Relaxed structures from a DFT study of atomic H adsorbed on Ni/Si-terminated NiSi(010) (axes b < a < c)

They can include metastable forms and reference structures, such as a clean host or a free molecule. Learned potentials proposed many of the starting structures, and made any amorphous part.

A slab (HNi40Si40), relaxed in rev-vdW-DF2 with the first 32 atoms held:
81
Lattice="11.2008 0 0 -5.6004 10.3126 0 0 0 20" pbc="T T F"
Ni 1.742 0.04 6
Ni 7.342 0.04 6
Si -0.473 0.931 6
Si 5.128 0.931 6
Ni 1.058 2.618 6
Ni 6.659 2.618 6
Si 3.273 3.509 6
Si 8.873 3.509 6
Ni 1.742 5.196 6
Ni 7.343 5.196 6
Si -0.473 6.087 6
Si 5.128 6.087 6
Ni 1.058 7.774 6
Ni 6.659 7.774 6
Si -2.328 8.666 6
Si 3.273 8.666 6
Si 2.328 1.647 7.682
Si 7.928 1.647 7.682
Ni -1.058 2.538 7.682
Ni 4.542 2.538 7.682
Si 0.473 4.225 7.682
Si 6.073 4.225 7.682
Ni -1.742 5.117 7.682
Ni 3.858 5.117 7.682
Si -3.273 6.803 7.682
Si 2.328 6.803 7.682
Ni -1.058 7.695 7.682
Ni 4.542 7.695 7.682
Si 0.473 9.382 7.682
Si 6.073 9.382 7.682
Ni -1.742 10.273 7.682
Ni 3.858 10.273 7.682
Ni 1.759 0.043 9.342
Ni 7.344 0.051 9.346
Si -0.453 0.941 9.341
Si 5.137 0.934 9.343
Ni 6.657 2.627 9.35
Si 3.253 3.514 9.347
Si 5.158 6.097 9.333
Si 3.265 8.683 9.337
Ni 1.052 2.636 9.366
Si 8.869 3.519 9.355
Ni 1.727 5.207 9.395
Ni 7.354 5.207 9.363
Si -0.481 6.104 9.359
Ni 1.049 7.786 9.363
Ni 6.675 7.789 9.356
Si -2.313 8.653 9.375
Si 2.335 1.629 11.033
Si 7.928 1.627 11.033
Ni -1.082 2.535 11.029
Ni 4.522 2.529 11.007
Si 6.047 4.213 11.024
Ni -1.732 5.128 11.042
Ni 3.885 5.128 10.987
Si 2.383 6.838 11.008
Ni 4.551 7.719 10.985
Si 0.454 9.375 11.031
Si 6.084 9.395 11.026
Ni -1.729 10.273 11.018
Ni 3.888 10.286 11.007
Si 0.418 4.236 11.071
Si -3.269 6.804 11.063
Ni -1.081 7.682 11.115
Ni 1.777 5.258 12.49
Ni 1.123 7.83 12.549
Ni 1.735 0.081 12.595
Ni 7.345 0.052 12.566
Ni 6.628 2.629 12.562
Ni 1.066 2.652 12.559
Si 3.192 3.502 12.629
Si 8.733 3.487 12.614
Ni 7.296 5.223 12.56
Si 5.184 6.09 12.638
Ni 6.642 7.832 12.583
Si -0.397 0.914 12.665
Si 5.197 0.885 12.671
Si -0.37 6.099 12.746
Si -2.415 8.669 12.7
Si 3.257 8.659 12.676
H -1.027 5.854 14.08

A slab (HNi40Si40), relaxed in rev-vdW-DF2 with the first 32 atoms held:
81
Lattice="11.2008 0 0 -5.6004 10.3126 0 0 0 20" pbc="T T F"
Ni 1.742 0.04 6
Ni 7.342 0.04 6
Si -0.473 0.931 6
Si 5.128 0.931 6
Ni 1.058 2.618 6
Ni 6.659 2.618 6
Si 3.273 3.509 6
Si 8.873 3.509 6
Ni 1.742 5.196 6
Ni 7.343 5.196 6
Si -0.473 6.087 6
Si 5.128 6.087 6
Ni 1.058 7.774 6
Ni 6.659 7.774 6
Si -2.328 8.666 6
Si 3.273 8.666 6
Si 2.328 1.647 7.682
Si 7.928 1.647 7.682
Ni -1.058 2.538 7.682
Ni 4.542 2.538 7.682
Si 0.473 4.225 7.682
Si 6.073 4.225 7.682
Ni -1.742 5.117 7.682
Ni 3.858 5.117 7.682
Si -3.273 6.803 7.682
Si 2.328 6.803 7.682
Ni -1.058 7.695 7.682
Ni 4.542 7.695 7.682
Si 0.473 9.382 7.682
Si 6.073 9.382 7.682
Ni -1.742 10.273 7.682
Ni 3.858 10.273 7.682
Si 5.152 0.931 9.332
Ni 1.052 2.628 9.344
Si 3.26 3.527 9.337
Si 8.864 3.518 9.347
Si -0.459 6.091 9.348
Si -2.354 8.681 9.334
Ni 7.354 0.046 9.358
Ni 1.733 0.057 9.367
Si -0.472 0.936 9.353
Ni 6.665 2.632 9.351
Ni 1.75 5.212 9.352
Ni 7.342 5.207 9.366
Si 5.114 6.098 9.371
Ni 1.067 7.783 9.375
Ni 6.648 7.784 9.364
Si 3.273 8.67 9.363
Si 7.923 1.641 11.048
Si 2.337 1.678 11.037
Ni -1.077 2.538 11.026
Ni 4.541 2.542 10.962
Si 0.467 4.198 11.002
Si 6.058 4.227 11.035
Ni -1.711 5.114 11.043
Si -3.249 6.804 11.036
Ni -1.071 7.721 10.979
Si 0.46 9.396 11.036
Ni -1.727 10.299 11.003
Ni 3.852 5.118 11.073
Si 2.313 6.769 11.093
Ni 4.514 7.705 11.055
Si 6.063 9.378 11.053
Ni 3.878 10.294 11.052
Ni 1.762 0.097 12.563
Ni 7.307 0.09 12.594
Ni 6.63 2.658 12.577
Ni 7.346 5.236 12.57
Si -0.432 6.128 12.649
Ni 1.03 7.821 12.581
Ni 6.687 7.814 12.577
Si -0.363 0.936 12.672
Si 5.163 0.925 12.674
Ni 1.096 2.682 12.679
Si 3.292 3.44 12.684
Si 8.764 3.482 12.655
Ni 1.682 5.126 12.652
Si 5.227 6.082 12.673
Si -2.383 8.663 12.652
Si 3.159 8.671 12.661
H 0.862 4.072 13.572
